Relaxed point defects in Ti5Al2C3 (R-3m)

Each is one defect in a periodic cell, named by the atoms that it adds and removes. Nearby atoms may have rearranged, and its site needn't be the most stable one. Unless it was free, the lattice is the bulk crystal's, which may come from another functional.

Mn in place of one Ti atom (Al18C27MnTi44, net moment 2.4 μB), relaxed in r2SCAN:
90
Lattice="-3.0635 3.5374 16.1781 -7.6588 -4.4218 16.1781 -1.5318 -0.8844 32.3563" pbc="T T T"
Ti -3.063 -1.768 6.948
Ti -1.531 0.886 6.948
C -1.532 -0.885 8.093
Al -3.078 -1.777 11.514
Al -1.498 0.865 11.533
Ti -4.595 -2.653 13.811
Ti -3.054 0.003 13.802
C -6.128 -3.538 14.878
C -4.596 -0.884 14.878
C -1.519 -0.877 14.865
C -3.058 1.765 14.882
Ti -3.057 -1.765 16.17
C -4.596 -2.654 17.458
C -3.063 -0.001 17.469
Ti -6.13 -3.539 18.542
Ti -4.597 -0.885 18.542
Ti -1.531 -0.884 18.547
Ti -3.065 1.768 18.546
Al -7.657 -4.421 20.842
Al -6.126 -1.768 20.842
Al -3.063 -1.768 20.842
Al -4.596 0.884 20.843
Ti -6.125 -3.536 23.126
Ti -7.658 -0.883 23.126
Ti -4.595 -0.884 23.128
Ti -1.53 -0.883 23.126
Ti -3.062 1.768 23.126
C -7.658 -2.65 24.271
C -4.595 -2.653 24.273
C -6.124 0 24.274
C -3.062 0.002 24.272
Ti -7.658 -4.421 25.408
Ti -6.127 -1.769 25.425
Ti -3.062 -1.768 25.417
Ti -4.594 0.887 25.424
Al -6.164 -3.559 27.711
Al -7.66 -0.868 27.692
Al -4.584 -0.891 27.699
Al -1.543 -0.891 27.699
Al -3.063 1.808 27.711
Mn -7.658 -4.421 30.01
Ti -9.188 -1.776 29.98
Ti -6.129 -1.776 29.981
Ti -3.063 -1.768 29.987
Ti -4.588 0.891 29.981
C -7.659 -2.668 31.043
C -4.602 -2.657 31.06
C -6.127 0 31.056
C -3.064 0.007 31.06
Ti -9.185 -3.541 32.346
Ti -6.134 -3.541 32.347
Ti -7.66 -0.894 32.348
Ti -4.593 -0.886 32.352
Ti -1.535 -0.886 32.352
C -7.66 -4.422 33.638
C -9.191 -1.771 33.647
C -6.129 -1.771 33.647
C -3.065 -1.769 33.646
C -4.596 0.885 33.647
Ti -7.661 -2.658 34.726
Ti -4.598 -2.655 34.724
Ti -6.129 -0.001 34.72
Ti -3.065 0 34.724
Al -9.188 -3.538 37.02
Al -6.127 -3.537 37.021
Al -7.658 -0.884 37.02
Al -4.596 -0.885 37.021
Ti -7.657 -2.653 39.304
Ti -6.126 0 39.306
C -9.188 -1.769 40.449
C -7.659 -4.422 40.451
C -6.126 -1.766 40.452
C -4.593 0.885 40.45
Ti -9.19 -3.536 41.602
Ti -6.126 -3.537 41.595
Ti -7.659 -0.885 41.603
Ti -4.593 -0.884 41.602
Al -7.645 -2.663 43.87
Al -6.127 0.013 43.877
Ti -9.196 -3.531 46.158
Ti -7.666 -0.882 46.159
C -9.204 -1.762 47.221
Ti -10.723 -2.646 48.524
Ti -7.668 -2.649 48.526
Ti -6.128 0.003 48.53
C -9.192 -3.537 49.825
C -7.661 -0.885 49.825
Ti -9.196 -1.768 50.904
Al -10.721 -2.651 53.198
Ti -10.72 -2.653 57.78

Mn in place of one Al atom (Al17C27MnTi45, net moment 3.7 μB), relaxed in r2SCAN:
90
Lattice="-3.0635 3.5374 16.1781 -7.6588 -4.4218 16.1781 -1.5318 -0.8844 32.3563" pbc="T T T"
Ti -3.053 -1.763 6.949
Ti -1.524 0.883 6.965
C -1.529 -0.883 8.113
Al -3.062 -1.768 11.515
Al -1.534 0.888 11.519
Ti -4.591 -2.651 13.805
Ti -3.06 0.002 13.805
C -6.123 -3.535 14.879
C -4.592 -0.883 14.881
C -1.529 -0.883 14.88
C -3.061 1.769 14.879
Ti -6.123 -1.765 16.173
Ti -3.061 -1.767 16.175
Ti -4.594 0.884 16.173
C -4.592 -2.651 17.469
C -3.061 0.001 17.469
Ti -6.129 -3.538 18.531
Ti -4.593 -0.884 18.547
Ti -1.53 -0.884 18.548
Ti -3.062 1.773 18.531
Mn -7.657 -4.421 20.842
Al -6.143 -1.802 20.844
Al -3.058 -1.766 20.844
Al -4.571 0.922 20.845
Ti -6.129 -3.539 23.142
Ti -7.656 -0.891 23.127
Ti -4.592 -0.883 23.124
Ti -1.529 -0.883 23.123
Ti -3.061 1.776 23.143
C -7.656 -2.651 24.291
C -4.592 -2.651 24.273
C -6.124 0.002 24.268
C -3.061 0.002 24.273
Ti -7.656 -4.42 25.436
Ti -6.121 -1.763 25.422
Ti -3.061 -1.767 25.419
Ti -4.594 0.882 25.422
Al -6.12 -3.533 27.698
Al -7.656 -0.88 27.693
Al -4.591 -0.884 27.696
Al -1.531 -0.884 27.695
Al -3.061 1.765 27.697
Ti -7.655 -4.42 29.984
Ti -9.187 -1.767 29.983
Ti -6.123 -1.767 29.985
Ti -3.06 -1.767 29.983
Ti -4.592 0.886 29.983
C -7.655 -2.652 31.058
C -4.593 -2.652 31.059
C -6.124 0.002 31.059
C -3.062 0.002 31.057
Ti -9.187 -3.538 32.351
Ti -6.124 -3.536 32.357
Ti -7.654 -0.883 32.351
Ti -4.595 -0.883 32.351
C -9.186 -1.768 33.635
C -3.063 -1.768 33.635
C -4.593 0.886 33.647
C -7.656 -4.42 33.652
C -6.125 -1.768 33.652
Ti -7.663 -2.649 34.723
Ti -4.588 -2.649 34.723
Ti -6.126 0.002 34.725
Ti -3.059 -0.001 34.709
Al -9.209 -3.501 37.023
Al -6.124 -3.536 37.024
Al -7.696 -0.881 37.023
Al -4.551 -0.883 37.023
Ti -7.663 -2.647 39.305
Ti -6.124 0.002 39.302
C -7.656 -4.42 40.446
C -6.124 -1.767 40.446
C -9.187 -1.767 40.469
C -4.592 0.886 40.451
Ti -9.186 -3.54 41.601
Ti -6.124 -3.536 41.59
Ti -7.651 -0.882 41.6
Ti -4.597 -0.882 41.6
Al -7.653 -2.653 43.871
Al -6.124 0.004 43.874
Ti -9.187 -3.536 46.161
Ti -7.655 -0.882 46.164
C -9.188 -1.766 47.236
Ti -9.188 -5.305 48.522
Ti -10.721 -2.65 48.529
C -9.188 -3.534 49.813
C -7.657 -0.883 49.83
Ti -9.189 -1.775 50.901
Al -10.7 -2.688 53.201
Ti -10.722 -2.648 57.779

Mn in place of one C atom (Al18C26MnTi45), relaxed in r2SCAN:
90
Lattice="-3.0635 3.5374 16.1781 -7.6588 -4.4218 16.1781 -1.5318 -0.8844 32.3563" pbc="T T T"
Ti -3.043 -1.757 6.942
Ti -1.512 0.881 6.97
C -1.519 -0.877 8.11
Al -3.052 -1.762 11.5
Al -1.517 0.901 11.5
Ti -4.57 -2.638 13.797
Ti -3.051 0.001 13.774
C -1.498 -0.865 14.836
C -3.064 1.793 14.835
C -6.101 -3.522 14.859
C -4.571 -0.87 14.872
Ti -7.64 -4.411 16.155
Ti -6.112 -1.755 16.161
Ti -3.023 -1.746 16.191
Ti -4.575 0.901 16.162
C -4.58 -2.644 17.455
C -2.97 -0.017 17.501
Mn -0.931 -0.538 17.682
Ti -6.116 -3.531 18.542
Ti -4.615 -0.876 18.534
Ti -3.006 1.757 18.522
Ti -1.736 -1.002 19.282
Al -7.693 -4.442 20.839
Al -6.185 -1.693 20.834
Al -4.525 0.87 20.834
Al -3.49 -2.015 20.938
Ti -6.109 -3.527 23.098
Ti -7.635 -0.87 23.146
Ti -4.599 -0.867 23.148
Ti -1.526 -0.881 23.058
Ti -3.056 1.787 23.148
C -7.639 -2.645 24.28
C -4.584 -2.647 24.28
C -6.114 0.016 24.288
C -3.045 0.005 24.255
Ti -7.636 -4.408 25.423
Ti -6.112 -1.764 25.421
Ti -3.043 -1.757 25.406
Ti -4.577 0.892 25.424
Al -6.103 -3.523 27.687
Al -7.641 -0.869 27.681
Al -4.578 -0.874 27.679
Al -1.517 -0.876 27.671
Al -3.042 1.773 27.678
Ti -7.633 -4.407 29.944
Ti -3.055 -1.764 29.95
Ti -9.168 -1.733 29.936
Ti -6.107 -1.747 29.961
Ti -4.589 0.894 29.952
C -7.633 -2.639 31.032
C -3.042 -0.012 31.013
C -4.581 -2.645 31.059
C -6.103 0.014 31.05
Ti -9.222 -3.431 32.218
Ti -6.081 -3.511 32.302
Ti -7.639 -0.878 32.339
Ti -4.57 -0.875 32.34
C -6.119 -1.78 33.626
C -3.042 -1.756 33.646
C -9.168 -1.733 33.61
C -4.563 0.974 33.679
Ti -7.673 -2.644 34.732
Ti -4.587 -2.649 34.717
Ti -6.13 -0.021 34.712
Ti -3.045 0.055 34.7
Al -6.093 -3.518 37.032
Al -7.623 -0.973 37.012
Al -4.573 -0.816 37.012
Al -9.176 -3.238 37.114
Ti -7.634 -2.64 39.324
Ti -6.114 -0.012 39.326
C -7.654 -4.419 40.43
C -4.581 0.898 40.434
C -9.174 -1.756 40.459
C -6.107 -1.765 40.466
Ti -9.176 -3.538 41.585
Ti -6.115 -3.53 41.599
Ti -7.648 -0.874 41.599
Ti -4.58 -0.873 41.602
Al -7.636 -2.646 43.859
Al -6.109 0.01 43.857
Ti -9.148 -3.536 46.114
Ti -7.63 -0.878 46.139
C -9.165 -1.754 47.21
Ti -10.646 -2.734 48.396
C -9.149 -3.536 49.788
C -7.664 -0.872 49.804
Ti -9.19 -1.785 50.911
Al -10.456 -2.79 53.292
Ti -10.716 -2.64 57.763
